Relaxed structures: P6/mmm BaAg5(11-21) on Fm-3m Cu(110)

1 cell of BaAg5(11-21) on 6 of Cu(110), with [2-1-1-3] along [001]; the film is strained by +4.2% and −4.7% in the plane and +0.7% along its normal. The learned potential PET-MAD placed the film on the substrate, for up to three pairs of terminations. DFT then relaxed up to 6 Å on each side of the interface, with the rest of the substrate held and the rest of the film rigid, and the same atoms of each slab alone.

The interface (25 Ag, 5 Ba and 60 Cu atoms), relaxed in r2SCAN+rVV10:
90
Lattice="0 7.1388 0 -7.5718 0 0 0 0 38.4" pbc="T T F"
Cu -6.306 1.783 7.403
Cu -3.782 1.783 7.403
Cu -1.258 1.783 7.403
Cu -6.306 5.352 7.403
Cu -3.782 5.352 7.403
Cu -1.258 5.352 7.403
Cu -7.568 3.568 8.538
Cu -5.044 3.568 8.538
Cu -2.52 3.568 8.538
Cu -7.568 7.137 8.538
Cu -5.044 7.137 8.538
Cu -2.52 7.137 8.538
Cu -6.305 1.785 9.835
Cu -3.781 1.785 9.835
Cu -1.257 1.785 9.835
Cu -6.305 5.354 9.835
Cu -3.781 5.354 9.835
Cu -1.257 5.354 9.835
Cu -7.57 0 11.07
Cu -5.046 0 11.07
Cu -2.523 0 11.07
Cu -7.57 3.569 11.07
Cu -5.046 3.569 11.07
Cu -2.523 3.569 11.07
Cu -6.31 1.785 12.309
Cu -3.786 1.785 12.309
Cu -1.262 1.785 12.309
Cu -6.31 5.354 12.309
Cu -3.786 5.354 12.309
Cu -1.262 5.354 12.309
Cu -0.005 0 13.584
Cu -5.048 3.571 13.584
Cu -2.521 3.57 13.583
Cu -0.004 3.571 13.591
Cu -5.049 7.137 13.584
Cu -2.522 7.138 13.588
Cu -6.316 1.786 14.836
Cu -3.787 1.783 14.836
Cu -3.784 5.356 14.849
Cu -1.263 5.356 14.847
Cu -1.263 1.787 14.866
Cu -6.319 5.355 14.855
Cu -5.059 3.599 16.085
Cu -2.525 3.588 16.08
Cu -0.002 3.588 16.121
Cu -5.052 7.113 16.093
Cu -2.527 7.125 16.107
Cu -0.007 7.121 16.097
Cu -6.306 1.768 17.324
Cu -3.797 1.799 17.326
Cu -1.268 1.779 17.387
Cu -3.794 5.358 17.44
Cu -1.265 5.356 17.428
Cu -6.327 5.368 17.485
Cu -5.089 3.526 18.534
Cu -2.551 3.533 18.513
Cu -0.007 0.031 18.573
Cu -4.981 0.077 18.562
Cu -2.56 0.054 18.584
Cu -7.567 3.497 18.618
Ag -6.292 1.653 20.116
Ag -1.494 1.814 20.277
Ag -5.54 5.439 20.284
Ag -3.941 3.207 20.741
Ba -1.274 5.342 20.773
Ag -3.887 0.472 21.172
Ag -6.344 6.686 22.794
Ag -1.346 0.668 22.861
Ag -3.94 5.396 22.86
Ba -6.336 2.961 23.04
Ag -2.521 3.048 23.007
Ag -1.225 5.4 24.21
Ag -7.444 0.523 25.366
Ba -3.658 0.523 25.365
Ag -1.147 2.908 25.367
Ag -3.659 4.092 25.365
Ag -6.169 5.278 25.363
Ag -6.116 2.82 26.613
Ag -5.992 0.362 27.824
Ag -0.952 1.499 27.799
Ag -3.521 2.657 27.8
Ag -4.728 5.075 27.808
Ba -0.974 5.07 27.815
Ag -3.433 0.227 29.074
Ag -2.04 2.508 30.201
Ag -5.917 5.943 30.195
Ag -0.813 0.099 30.251
Ag -3.31 4.929 30.311
Ba -5.735 2.392 30.549
Ag -0.646 4.669 31.122

The strained slab of P6/mmm BaAg5(11-21) alone (25 Ag and 5 Ba atoms), relaxed in r2SCAN+rVV10:
30
Lattice="0 7.1388 0 -7.5718 0 0 0 0 24" pbc="T T F"
Ba -1.427 5.628 6.54
Ag -6.458 1.033 6.675
Ag -4.058 3.224 6.683
Ag -1.457 2.066 6.847
Ag -5.226 5.673 6.833
Ag -3.9 0.8 7.956
Ag -1.333 0.624 9.206
Ba -6.335 3.079 9.151
Ag -2.57 3.066 9.205
Ag -3.763 5.496 9.205
Ag -6.353 6.651 9.182
Ag -1.143 5.302 10.367
Ag -7.431 0.493 11.654
Ba -3.644 0.493 11.653
Ag -1.134 2.878 11.655
Ag -3.645 4.062 11.653
Ag -6.155 5.248 11.651
Ag -6.102 2.789 12.901
Ag -5.978 0.332 14.112
Ag -0.938 1.469 14.086
Ag -3.507 2.627 14.088
Ag -4.714 5.044 14.096
Ba -0.96 5.04 14.103
Ag -3.42 0.197 15.362
Ag -0.8 0.068 16.539
Ag -2.026 2.478 16.489
Ag -5.904 5.913 16.483
Ag -3.296 4.898 16.599
Ba -5.722 2.362 16.837
Ag -0.632 4.639 17.41

The interface (25 Ag, 5 Ba and 60 Cu atoms), relaxed in r2SCAN+rVV10:
90
Lattice="0 7.1388 0 -7.5718 0 0 0 0 38.4" pbc="T T F"
Cu -6.306 1.783 7.518
Cu -3.782 1.783 7.518
Cu -1.258 1.783 7.518
Cu -6.306 5.352 7.518
Cu -3.782 5.352 7.518
Cu -1.258 5.352 7.518
Cu -7.568 3.568 8.653
Cu -5.044 3.568 8.653
Cu -2.52 3.568 8.653
Cu -7.568 7.137 8.653
Cu -5.044 7.137 8.653
Cu -2.52 7.137 8.653
Cu -6.305 1.785 9.951
Cu -3.781 1.785 9.951
Cu -1.257 1.785 9.951
Cu -6.305 5.354 9.951
Cu -3.781 5.354 9.951
Cu -1.257 5.354 9.951
Cu -7.57 0 11.186
Cu -5.046 0 11.186
Cu -2.523 0 11.186
Cu -7.57 3.569 11.186
Cu -5.046 3.569 11.186
Cu -2.523 3.569 11.186
Cu -6.31 1.785 12.424
Cu -3.786 1.785 12.424
Cu -1.262 1.785 12.424
Cu -6.31 5.354 12.424
Cu -3.786 5.354 12.424
Cu -1.262 5.354 12.424
Cu -5.048 0.004 13.707
Cu -2.53 0.004 13.711
Cu -0.006 0.001 13.701
Cu -5.051 3.57 13.701
Cu -2.526 3.564 13.704
Cu -0.006 3.564 13.684
Cu -6.315 1.777 14.949
Cu -3.795 1.786 14.976
Cu -1.271 1.769 14.975
Cu -6.318 5.363 14.954
Cu -3.789 5.358 14.959
Cu -1.273 5.364 14.954
Cu -0.015 3.575 16.149
Cu -2.541 0.001 16.245
Cu -5.058 3.579 16.216
Cu -2.525 3.566 16.196
Cu -5.053 7.128 16.232
Cu -0.018 7.133 16.231
Cu -3.811 1.74 17.526
Cu -1.288 1.741 17.547
Cu -6.316 1.754 17.453
Cu -6.322 5.393 17.514
Cu -3.798 5.377 17.517
Cu -1.29 5.386 17.523
Cu -0.022 3.594 18.51
Cu -2.589 3.555 18.594
Cu -5.062 3.607 18.659
Cu -5.035 7.101 18.78
Cu -2.547 7.096 18.809
Cu -0.015 7.118 18.761
Ag -6.452 2.011 20.12
Ag -3.673 1.853 20.337
Ag -1.211 0.803 20.987
Ag -6.263 6.604 21.031
Ag -4.849 4.277 21.104
Ba -1.232 4.484 21.089
Ag -3.595 6.748 22.047
Ba -5.914 1.843 23.408
Ag -2.309 1.9 23.383
Ag -3.492 4.35 23.54
Ag -6.021 5.421 23.495
Ag -0.94 6.701 23.495
Ag -0.864 4.17 24.685
Ag -0.79 1.708 25.923
Ag -3.302 2.893 25.921
Ag -5.812 4.078 25.919
Ag -7.087 6.462 25.922
Ba -3.301 6.462 25.921
Ag -5.771 1.629 27.178
Ag -5.613 6.306 28.343
Ag -0.587 0.288 28.386
Ag -3.155 1.459 28.361
Ag -4.388 3.865 28.369
Ba -0.609 3.868 28.375
Ag -3.049 6.15 29.604
Ag -5.494 4.88 30.739
Ag -1.692 1.27 30.771
Ag -2.869 3.712 30.833
Ag -0.493 5.883 30.859
Ba -5.529 1.327 31.002

The strained slab of P6/mmm BaAg5(11-21) alone (25 Ag and 5 Ba atoms), relaxed in r2SCAN+rVV10:
30
Lattice="0 7.1388 0 -7.5718 0 0 0 0 24" pbc="T T F"
Ag -6.303 2.244 6.552
Ba -1.276 4.572 7.073
Ag -3.643 2.065 7.396
Ag -1.079 1.021 7.512
Ag -4.964 4.442 7.518
Ag -6.242 6.814 7.455
Ag -3.591 6.75 8.63
Ba -6.026 1.911 9.79
Ag -0.975 6.559 9.828
Ag -2.254 1.857 9.911
Ag -3.4 4.303 9.867
Ag -5.979 5.481 9.921
Ag -0.842 4.134 11.082
Ag -0.816 1.679 12.337
Ag -3.327 2.864 12.335
Ag -5.837 4.049 12.333
Ag -7.113 6.433 12.335
Ba -3.327 6.434 12.335
Ag -5.797 1.6 13.592
Ag -0.612 0.259 14.8
Ag -3.181 1.43 14.775
Ag -4.413 3.836 14.783
Ba -0.634 3.839 14.788
Ag -5.638 6.277 14.757
Ag -3.075 6.121 16.018
Ag -1.718 1.241 17.184
Ag -2.895 3.683 17.246
Ag -5.519 4.851 17.152
Ag -0.519 5.854 17.272
Ba -5.554 1.298 17.416
